Relaxed structures from a DFT study of the aqueous equilibrium [AsO2(OH)2]⁻ + C6H6O2 ⇌ [As(C6H4O2)(OH)4]⁻; ligand, in any protonation state: catecholate

They can include metastable forms and fragments. Learned potentials proposed many of the starting structures.

A dissolved species (1 As, 6 C, 8 H and 6 O atoms, charge -1, singlet), relaxed in B3LYP-D4 in a continuum of water:
21
pbc="F F F"
As -1.499 1.13 0.356
O -0.328 0.051 1.396
C 0.604 -0.565 0.637
C 1.56 -1.447 1.139
C 2.486 -2.028 0.258
C 2.45 -1.728 -1.107
C 1.487 -0.841 -1.616
C 0.568 -0.262 -0.742
O -0.396 0.607 -1.122
H 1.577 -1.672 2.208
H 3.238 -2.719 0.648
H 3.174 -2.183 -1.788
H 1.447 -0.597 -2.68
O -2.351 1.638 1.878
O -2.549 -0.373 0.167
O -0.455 2.625 0.606
O -2.605 1.989 -0.819
H -2.327 2.917 -0.872
H -3.061 0.998 2.043
H -3.235 -0.182 -0.493
H 0.212 2.642 -0.098

A dissolved species (1 As, 6 C, 6 H and 5 O atoms, charge -1, singlet), relaxed in B3LYP-D4 in a continuum of water:
18
pbc="F F F"
As 0.457 -2.39 1.379
O -2.118 -0.688 -0.061
C -1.144 0.246 -0.229
C -1.332 1.251 -1.189
C -0.372 2.246 -1.386
C 0.803 2.248 -0.627
C 1.001 1.255 0.335
C 0.034 0.269 0.552
O 0.225 -0.616 1.597
H -2.249 1.231 -1.782
H -0.544 3.018 -2.14
H 1.562 3.019 -0.779
H 1.902 1.239 0.953
O -0.896 -2.933 0.568
O 1.882 -2.501 0.328
O 0.89 -2.965 2.859
H 1.624 -2.36 -0.601
H -1.726 -1.568 0.224

A dissolved species (1 As, 6 C, 4 H and 4 O atoms, charge -1, singlet), relaxed in B3LYP-D4 in a continuum of water:
15
pbc="F F F"
As 2.243 1.599 -0.696
O 1.408 1.145 0.869
C 0.343 0.321 0.605
C -0.501 -0.191 1.585
C -1.558 -1.024 1.188
C -1.757 -1.332 -0.162
C -0.904 -0.814 -1.148
C 0.143 0.011 -0.752
O 1.04 0.576 -1.622
H -0.333 0.059 2.634
H -2.23 -1.433 1.946
H -2.584 -1.981 -0.458
H -1.046 -1.044 -2.206
O 1.998 3.195 -1.023
O 3.738 0.913 -0.76

A dissolved species (1 As, 6 C, 10 H and 7 O atoms, charge -1, singlet), relaxed in B3LYP-D4 in a continuum of water:
24
pbc="F F F"
As 1.911 0.536 0.114
O 0.578 -0.5 0.958
C -0.672 -0.696 0.456
C -1.002 -1.9 -0.177
C -2.308 -2.149 -0.614
C -3.296 -1.178 -0.421
C -2.977 0.034 0.198
C -1.672 0.289 0.635
O -1.399 1.476 1.241
H -0.214 -2.646 -0.309
H -2.549 -3.097 -1.1
H -4.321 -1.36 -0.756
H -3.737 0.804 0.349
O 1.224 1.983 1.085
O 0.799 1.025 -1.281
O 3 0.097 1.521
O 3.28 1.556 -0.589
O 2.448 -0.992 -0.763
H -0.42 1.663 1.246
H 1.464 2.811 0.64
H 0.792 0.296 -1.921
H 2.886 0.78 2.2
H 2.956 1.934 -1.422
H 3.229 -0.766 -1.291

A dissolved species with 12 outer waters (1 As, 6 C, 32 H and 18 O atoms, charge -1, singlet), relaxed in B3LYP-D4 in a continuum of water:
57
pbc="F F F"
As 0.349 -0.599 0.419
O 1.751 -1.523 1.341
C 2.848 -1.673 0.565
C 4.021 -2.295 0.988
C 5.102 -2.397 0.098
C 5.004 -1.883 -1.198
C 3.824 -1.255 -1.627
C 2.752 -1.151 -0.743
O 1.571 -0.564 -1.056
H 4.083 -2.694 2.003
H 6.023 -2.885 0.426
H 5.848 -1.967 -1.887
H 3.731 -0.849 -2.637
O -0.651 -0.679 1.929
O -0.28 -2.222 -0.147
O 1.045 0.969 1.048
O -0.903 0.244 -0.625
H -1.001 1.203 -0.393
H -1.329 -1.382 1.848
H -0.248 -2.303 -1.132
H 1.202 1.633 0.333
O -4.029 3.422 -0.584
H -4.335 2.716 0.035
H -4.319 3.129 -1.461
O 2.208 -0.854 4.025
H 1.916 0.083 4.012
H 2.053 -1.146 3.102
O 1.233 3.02 -0.817
H 0.278 3.126 -0.613
H 1.26 2.528 -1.67
O -1.383 2.872 0.062
H -2.276 3.121 -0.273
H -1.54 2.58 0.994
O -1.075 0.034 -3.311
H -1.974 0.249 -3.6
H -1.073 0.141 -2.325
O -2.575 -2.76 1.216
H -3.113 -2.096 0.734
H -1.768 -2.805 0.652
O -0.263 -2.566 -2.889
H -0.614 -1.692 -3.184
H -0.942 -3.209 -3.142
O -2.002 1.701 2.485
H -1.53 0.853 2.312
H -2.922 1.544 2.183
O -4.494 1.376 1.202
H -4.224 0.606 0.637
H -5.345 1.135 1.596
O -3.485 -0.602 -0.34
H -3.857 -0.734 -1.225
H -2.542 -0.325 -0.482
O 1.27 1.783 3.616
H 1.17 1.538 2.661
H 1.988 2.432 3.633
O 1.435 1.334 -3.038
H 1.574 0.629 -2.364
H 0.552 1.109 -3.389
